Relaxed structures from a DFT study of CoCp(CO)2 adsorbed on fluorinated wurtzite ZnO(10-10), with 11.9 F per nm²

They can include metastable forms and reference structures, such as a clean host or a free molecule. Learned potentials proposed many of the starting structures, and made any amorphous part.

A slab (C7CoF32H5O50Zn64), relaxed in r2SCAN+rVV10 with the first 72 atoms held:
159
Lattice="12.9027 0 0 0 10.3924 0 0 0 34" pbc="T T F"
F 0.228 5.084 5
F 6.679 5.086 5.002
F 0.231 10.291 5
F 6.679 10.28 5.001
F 3.348 4.795 5.56
F 9.8 4.792 5.567
F 3.35 9.99 5.565
F 9.803 9.985 5.575
Zn 5.143 0.086 6.165
Zn 11.598 0.092 6.163
Zn 5.142 5.278 6.165
Zn 11.596 5.282 6.166
Zn 1.609 5.006 6.352
Zn 8.059 5.004 6.354
Zn 1.609 10.204 6.354
Zn 8.057 10.197 6.355
O 4.894 1.881 6.752
O 11.345 1.885 6.753
O 4.891 7.072 6.755
O 11.343 7.074 6.755
F 1.657 1.815 6.924
F 8.106 1.809 6.923
F 1.655 7.01 6.924
F 8.105 7.008 6.924
Zn 6.365 2.623 7.646
Zn 12.816 2.628 7.646
O 0.067 4.546 7.565
O 6.515 4.541 7.564
Zn 6.362 7.818 7.645
Zn 12.815 7.821 7.645
O 0.065 9.74 7.562
O 6.511 9.736 7.564
Zn 3.394 2.386 7.68
Zn 9.843 2.387 7.68
Zn 3.392 7.582 7.68
Zn 9.842 7.583 7.68
F 2.96 4.326 7.984
F 9.396 4.321 7.989
F 2.952 9.521 7.987
F 9.393 9.515 7.994
Zn 0.012 5.168 9.414
Zn 6.463 5.165 9.413
Zn 0.011 10.362 9.412
Zn 6.462 10.361 9.413
O 0.015 1.943 9.505
O 6.466 1.941 9.506
O 0.015 7.141 9.506
O 6.466 7.138 9.506
O 3.229 1.921 9.574
O 9.68 1.92 9.573
O 3.228 7.118 9.574
O 9.68 7.115 9.574
Zn 3.212 5.186 9.766
Zn 9.664 5.185 9.766
Zn 3.213 10.382 9.767
Zn 9.664 10.382 9.767
Zn 1.595 2.583 10.441
Zn 4.875 2.57 10.447
Zn 8.046 2.583 10.441
Zn 11.327 2.569 10.447
Zn 1.595 7.781 10.441
Zn 4.876 7.765 10.447
Zn 8.047 7.78 10.441
Zn 11.326 7.766 10.447
O 1.552 4.545 10.519
O 4.884 4.542 10.481
O 8.002 4.544 10.52
O 11.336 4.541 10.481
O 1.551 9.742 10.519
O 4.884 9.737 10.481
O 8.002 9.741 10.52
O 11.336 9.738 10.481
O 4.91 1.949 12.31
O 1.61 1.961 12.298
O 8.025 1.981 12.321
Zn 4.882 5.189 12.339
Zn 11.34 5.154 12.347
O 1.569 7.138 12.298
O 8.006 7.144 12.313
O 11.331 7.127 12.338
O 4.891 7.16 12.338
Zn 11.344 10.383 12.348
Zn 1.556 0.002 12.38
Zn 8.002 0.014 12.374
O 11.344 1.97 12.36
Zn 1.544 5.178 12.379
Zn 8.021 5.178 12.384
Zn 4.89 10.371 12.351
Zn 9.666 7.829 13.027
Zn 3.25 2.596 13.076
Zn 9.675 2.558 13.146
Zn 3.214 7.811 13.057
O 3.214 4.545 13.211
O 3.22 9.75 13.225
O 9.67 9.759 13.2
O 9.692 4.521 13.275
O 6.439 4.567 13.33
O 6.451 9.746 13.338
O 12.895 9.758 13.32
Zn 0.057 2.51 13.424
Zn 6.454 2.593 13.387
O 12.882 4.492 13.353
Zn 0.022 7.809 13.363
Zn 6.465 7.776 13.418
F 9.39 1.685 14.931
F 3.478 1.834 14.885
F 3.128 6.994 14.863
F 9.39 7.081 14.855
Zn 3.37 5.011 15.093
Zn 9.805 5.111 15.098
Zn 12.819 5.224 15.141
Zn 9.837 10.126 15.13
Zn 3.342 10.232 15.115
Zn 6.323 0.047 15.188
O 0.404 1.789 15.156
O 6.475 1.97 15.223
Zn 6.275 5.259 15.181
O 0.189 7.133 15.155
O 6.455 7.176 15.28
Zn 12.756 10.381 15.257
F 8.066 4.526 15.811
F 1.631 4.52 15.917
F 1.667 9.599 15.943
F 8.075 9.644 15.915
O 11.32 9.41 15.957
O 4.827 4.493 16.085
O 4.836 9.731 16.087
O 11.258 5.265 16.27
Zn 7.917 2.53 16.421
Zn 1.575 7.619 16.444
Zn 1.406 2.54 16.549
Zn 4.952 2.639 16.536
Zn 11.475 7.541 16.465
Zn 7.95 7.657 16.507
Zn 5.034 7.92 16.627
F 3.122 2.336 17.339
F 9.607 2.813 17.277
F 3.265 7.432 17.331
F 9.643 7.43 17.368
Zn 11.151 4.004 17.729
F 6.495 2.491 17.766
F 12.883 3.119 17.779
F 0.109 7.506 17.753
F 6.549 7.783 17.851
O 7.973 5.218 18.64
H 0.095 5.643 19.063
C 8.966 4.982 19.15
H 10.948 7.331 19.419
C 12.288 5.607 19.873
Co 10.452 4.622 19.977
C 10.19 2.91 20.066
C 11.228 6.529 20.084
O 10.028 1.784 20.179
C 12.254 4.676 20.949
H 0.004 3.825 21.061
C 10.576 6.2 21.323
H 9.724 6.717 21.738
C 11.21 5.064 21.86
H 10.94 4.548 22.767

A slab (C7CoF32H5O50Zn64), relaxed in r2SCAN+rVV10 with the first 72 atoms held:
159
Lattice="12.9027 0 0 0 10.3924 0 0 0 34" pbc="T T F"
F 0.228 5.084 5
F 6.679 5.086 5.002
F 0.231 10.291 5
F 6.679 10.28 5.001
F 3.348 4.795 5.56
F 9.8 4.792 5.567
F 3.35 9.99 5.565
F 9.803 9.985 5.575
Zn 5.143 0.086 6.165
Zn 11.598 0.092 6.163
Zn 5.142 5.278 6.165
Zn 11.596 5.282 6.166
Zn 1.609 5.006 6.352
Zn 8.059 5.004 6.354
Zn 1.609 10.204 6.354
Zn 8.057 10.197 6.355
O 4.894 1.881 6.752
O 11.345 1.885 6.753
O 4.891 7.072 6.755
O 11.343 7.074 6.755
F 1.657 1.815 6.924
F 8.106 1.809 6.923
F 1.655 7.01 6.924
F 8.105 7.008 6.924
Zn 6.365 2.623 7.646
Zn 12.816 2.628 7.646
O 0.067 4.546 7.565
O 6.515 4.541 7.564
Zn 6.362 7.818 7.645
Zn 12.815 7.821 7.645
O 0.065 9.74 7.562
O 6.511 9.736 7.564
Zn 3.394 2.386 7.68
Zn 9.843 2.387 7.68
Zn 3.392 7.582 7.68
Zn 9.842 7.583 7.68
F 2.96 4.326 7.984
F 9.396 4.321 7.989
F 2.952 9.521 7.987
F 9.393 9.515 7.994
Zn 0.012 5.168 9.414
Zn 6.463 5.165 9.413
Zn 0.011 10.362 9.412
Zn 6.462 10.361 9.413
O 0.015 1.943 9.505
O 6.466 1.941 9.506
O 0.015 7.141 9.506
O 6.466 7.138 9.506
O 3.229 1.921 9.574
O 9.68 1.92 9.573
O 3.228 7.118 9.574
O 9.68 7.115 9.574
Zn 3.212 5.186 9.766
Zn 9.664 5.185 9.766
Zn 3.213 10.382 9.767
Zn 9.664 10.382 9.767
Zn 1.595 2.583 10.441
Zn 4.875 2.57 10.447
Zn 8.046 2.583 10.441
Zn 11.327 2.569 10.447
Zn 1.595 7.781 10.441
Zn 4.876 7.765 10.447
Zn 8.047 7.78 10.441
Zn 11.326 7.766 10.447
O 1.552 4.545 10.519
O 4.884 4.542 10.481
O 8.002 4.544 10.52
O 11.336 4.541 10.481
O 1.551 9.742 10.519
O 4.884 9.737 10.481
O 8.002 9.741 10.52
O 11.336 9.738 10.481
O 1.576 1.97 12.318
O 8.078 1.95 12.284
O 11.367 1.953 12.313
Zn 4.894 5.168 12.346
Zn 11.33 5.168 12.349
O 4.875 7.139 12.341
O 8.002 7.139 12.305
O 11.327 7.144 12.338
O 1.553 7.156 12.311
Zn 11.335 10.378 12.349
Zn 1.555 0.005 12.374
O 4.913 1.961 12.358
Zn 1.564 5.191 12.375
Zn 8.004 5.178 12.383
Zn 4.908 10.371 12.35
Zn 8.007 10.386 12.387
Zn 3.213 7.831 13.043
Zn 3.235 2.569 13.102
Zn 9.7 2.575 13.103
Zn 9.655 7.807 13.052
O 3.229 4.523 13.235
O 9.665 4.527 13.225
O 9.677 9.742 13.233
O 3.226 9.766 13.217
O -0.001 4.554 13.332
O 6.449 9.731 13.329
O 12.899 9.748 13.332
Zn 6.528 2.547 13.396
Zn 0.012 2.579 13.393
O 6.434 4.522 13.36
Zn -0.001 7.778 13.396
Zn 6.465 7.778 13.404
F 2.949 6.998 14.839
F 9.443 6.97 14.843
F 2.969 1.778 14.924
F 10.018 1.79 14.891
O 7.02 1.8 15.076
Zn 3.357 5.019 15.085
Zn 9.805 5.013 15.109
Zn 3.403 10.226 15.12
Zn 9.811 10.189 15.135
Zn 12.768 0.033 15.185
Zn 6.368 0.053 15.231
O 0.038 1.954 15.237
Zn 6.322 5.186 15.197
Zn 12.753 5.245 15.176
O 6.528 7.115 15.228
O 0.028 7.164 15.249
F 1.621 4.511 15.919
F 8.129 9.538 15.929
F 1.651 9.653 15.887
F 8.075 4.532 15.964
O 4.893 9.609 16.005
O 11.287 4.506 16.07
O 11.312 9.675 16.096
O 4.783 4.845 16.242
Zn 1.566 7.662 16.415
Zn 1.459 2.481 16.451
Zn 11.415 2.653 16.53
Zn 8.027 7.564 16.478
Zn 5.099 7.782 16.531
Zn 7.915 2.524 16.555
Zn 11.546 7.872 16.645
F 9.625 2.322 17.346
F 9.765 7.367 17.296
F 3.287 7.477 17.281
F 3.07 2.517 17.448
Zn 4.684 3.654 17.709
F 0.028 2.541 17.797
F 6.441 2.784 17.782
F 6.582 7.562 17.806
F 0.206 7.663 17.814
H 2.376 5.274 18.161
C 2.636 5.186 19.203
H 3.861 7.007 19.564
H 1.694 3.258 19.792
O 7.045 5.164 19.805
C 5.963 4.81 19.878
Co 4.317 4.271 20.038
C 3.404 6.113 19.958
C 2.259 4.134 20.077
C 4.698 2.587 20.183
O 4.924 1.475 20.321
C 3.452 5.662 21.321
C 2.75 4.444 21.394
H 3.969 6.155 22.129
H 2.628 3.827 22.27

A slab (C7CoF32H5O50Zn64), relaxed in r2SCAN+rVV10 with the first 72 atoms held:
159
Lattice="12.9027 0 0 0 10.3924 0 0 0 34" pbc="T T F"
F 0.228 5.084 5
F 6.679 5.086 5.002
F 0.231 10.291 5
F 6.679 10.28 5.001
F 3.348 4.795 5.56
F 9.8 4.792 5.567
F 3.35 9.99 5.565
F 9.803 9.985 5.575
Zn 5.143 0.086 6.165
Zn 11.598 0.092 6.163
Zn 5.142 5.278 6.165
Zn 11.596 5.282 6.166
Zn 1.609 5.006 6.352
Zn 8.059 5.004 6.354
Zn 1.609 10.204 6.354
Zn 8.057 10.197 6.355
O 4.894 1.881 6.752
O 11.345 1.885 6.753
O 4.891 7.072 6.755
O 11.343 7.074 6.755
F 1.657 1.815 6.924
F 8.106 1.809 6.923
F 1.655 7.01 6.924
F 8.105 7.008 6.924
Zn 6.365 2.623 7.646
Zn 12.816 2.628 7.646
O 0.067 4.546 7.565
O 6.515 4.541 7.564
Zn 6.362 7.818 7.645
Zn 12.815 7.821 7.645
O 0.065 9.74 7.562
O 6.511 9.736 7.564
Zn 3.394 2.386 7.68
Zn 9.843 2.387 7.68
Zn 3.392 7.582 7.68
Zn 9.842 7.583 7.68
F 2.96 4.326 7.984
F 9.396 4.321 7.989
F 2.952 9.521 7.987
F 9.393 9.515 7.994
Zn 0.012 5.168 9.414
Zn 6.463 5.165 9.413
Zn 0.011 10.362 9.412
Zn 6.462 10.361 9.413
O 0.015 1.943 9.505
O 6.466 1.941 9.506
O 0.015 7.141 9.506
O 6.466 7.138 9.506
O 3.229 1.921 9.574
O 9.68 1.92 9.573
O 3.228 7.118 9.574
O 9.68 7.115 9.574
Zn 3.212 5.186 9.766
Zn 9.664 5.185 9.766
Zn 3.213 10.382 9.767
Zn 9.664 10.382 9.767
Zn 1.595 2.583 10.441
Zn 4.875 2.57 10.447
Zn 8.046 2.583 10.441
Zn 11.327 2.569 10.447
Zn 1.595 7.781 10.441
Zn 4.876 7.765 10.447
Zn 8.047 7.78 10.441
Zn 11.326 7.766 10.447
O 1.552 4.545 10.519
O 4.884 4.542 10.481
O 8.002 4.544 10.52
O 11.336 4.541 10.481
O 1.551 9.742 10.519
O 4.884 9.737 10.481
O 8.002 9.741 10.52
O 11.336 9.738 10.481
O 11.329 1.947 12.342
O 1.546 1.951 12.307
O 4.88 1.951 12.344
O 8.005 1.955 12.314
Zn 4.893 5.177 12.347
O 1.615 7.149 12.288
O 4.906 7.145 12.311
O 8.02 7.16 12.309
Zn 4.879 10.367 12.347
Zn 11.347 10.369 12.346
Zn 1.552 5.191 12.384
Zn 8.013 5.195 12.377
Zn 11.356 5.173 12.351
O 11.363 7.156 12.354
Zn 1.552 10.381 12.382
Zn 8.017 10.383 12.379
Zn 3.205 2.613 13.045
Zn 9.663 2.616 13.059
Zn 3.243 7.777 13.094
Zn 9.682 7.776 13.079
O 3.226 4.548 13.222
O 9.682 4.552 13.218
O 3.213 9.728 13.224
O 9.688 9.724 13.236
O 6.453 4.536 13.328
O 12.899 4.539 13.338
O 6.447 9.75 13.329
Zn 0.009 2.581 13.413
Zn 6.46 2.567 13.416
Zn 0.068 7.76 13.395
Zn 6.458 7.776 13.381
O 12.888 9.735 13.364
F 2.969 1.768 14.835
F 9.414 1.777 14.857
F 9.375 6.949 14.865
F 3.508 7.002 14.895
Zn 3.373 5.004 15.116
Zn 9.852 5.028 15.115
O 0.511 7.046 15.102
Zn 3.359 10.205 15.11
Zn 9.822 10.193 15.102
Zn 6.307 0.038 15.184
O 0.054 1.925 15.244
Zn 6.331 5.208 15.18
Zn 12.818 5.274 15.223
O 6.452 7.134 15.215
Zn 12.769 10.386 15.21
O 6.503 1.955 15.277
F 1.68 4.368 15.897
F 8.11 4.438 15.885
F 8.072 9.638 15.853
O 11.342 4.48 16.046
F 1.628 9.738 15.977
O 4.859 4.489 16.09
O 4.837 9.687 16.071
O 11.251 9.936 16.243
Zn 1.601 2.394 16.447
Zn 7.892 7.645 16.408
Zn 8.049 2.439 16.468
Zn 4.962 7.832 16.526
Zn 5.115 2.692 16.648
Zn 11.575 2.656 16.566
Zn 1.476 7.728 16.551
F 3.335 2.173 17.28
F 9.788 2.279 17.301
F 9.54 7.576 17.339
F 3.176 7.517 17.362
Zn 11.159 8.713 17.676
F 0.198 2.515 17.793
F 6.667 2.575 17.829
F 6.487 7.666 17.783
F 0.043 7.95 17.86
O 8.344 0.136 18.648
H 11.03 6.444 19.102
C 9.209 9.993 19.168
H 8.52 7.139 19.788
C 10.746 7.063 19.939
C 11.65 0.014 19.956
O 12.441 0.836 19.999
Co 10.47 9.136 19.995
C 9.418 7.401 20.327
H 12.701 7.65 20.827
C 11.623 7.673 20.874
C 9.476 8.162 21.544
C 10.832 8.335 21.879
H 8.627 8.565 22.073
H 11.22 8.897 22.714
